Relaxed crystal structures

Cu2CoSiO5 (C2/m), relaxed in r2SCANh:
{"group": "C2/m", "cell": {"a": 9.433, "b": 6.226, "c": 7.895, "beta": 118.47}, "sites": [["Cu", "4e", 0.25, 0.25, 0], ["Cu", "4i", 0.1123, 0, 0.1995], ["Co", "4h", 0, 0.2645, 0.5], ["Si", "4i", 0.2721, 0, 0.6501], ["O", "4i", 0.1081, 0, 0.4372], ["O", "4i", 0.127, 0, 0.9681], ["O", "4i", 0.4341, 0, 0.6297], ["O", "8j", 0.247, 0.218, 0.748]]}

BaY2CoO5 (Pnma), relaxed in r2SCAN+U:
{"group": "Pnma", "cell": {"a": 12.286, "b": 5.719, "c": 7.079}, "sites": [["Ba", "4c", 0.0991, 0.25, 0.0786], ["Y", "4c", 0.2083, 0.25, 0.6205], ["Y", "4c", 0.4256, 0.25, 0.9005], ["Co", "4c", 0.3473, 0.25, 0.3069], ["O", "4c", 0.3981, 0.25, 0.5752], ["O", "8d", 0.0653, 0.5039, 0.6672], ["O", "8d", 0.2249, 0.0017, 0.3605]]}

BaY2ZnO5 (Pnma), no spin, relaxed in r2SCAN+U:
{"group": "Pnma", "cell": {"a": 12.327, "b": 5.71, "c": 7.073}, "sites": [["Ba", "4c", 0.1004, 0.25, 0.0769], ["Y", "4c", 0.2079, 0.25, 0.6198], ["Y", "4c", 0.4255, 0.25, 0.8994], ["Zn", "4c", 0.3496, 0.25, 0.3087], ["O", "4c", 0.3993, 0.25, 0.5738], ["O", "8d", 0.0657, 0.5029, 0.6659], ["O", "8d", 0.2249, 0.0016, 0.358]]}

BaY2CoO5 (P21/c), relaxed in r2SCAN+U:
{"group": "P2_1/c", "cell": {"a": 5.717, "b": 7.081, "c": 12.292, "beta": 90.47}, "sites": [["Ba", "4e", 0.2528, 0.0768, 0.0994], ["Y", "4e", 0.2528, 0.6196, 0.2086], ["Y", "4e", 0.2498, 0.8995, 0.4257], ["Co", "4e", 0.2459, 0.3054, 0.3474], ["O", "4e", 0.2556, 0.5749, 0.3981], ["O", "4e", 0.0083, 0.3551, 0.2236], ["O", "4e", 0.4951, 0.1665, 0.434], ["O", "4e", 0.5055, 0.3652, 0.2264], ["O", "4e", 0.0026, 0.1676, 0.4349]]}

BaY2CoO5 (Imm2), relaxed in r2SCAN+U:
{"group": "Imm2", "cell": {"a": 11.516, "b": 3.74, "c": 5.789}, "sites": [["Co", "2a", 0, 0, 0.015], ["Ba", "2b", 0, 0.5, 0.5068], ["Y", "4c", 0.7036, 0, 0.4968], ["O", "4c", 0.1468, 0, 0.2448], ["O", "4c", 0.1551, 0, 0.7614], ["O", "2b", 0, 0.5, 0.981]]}
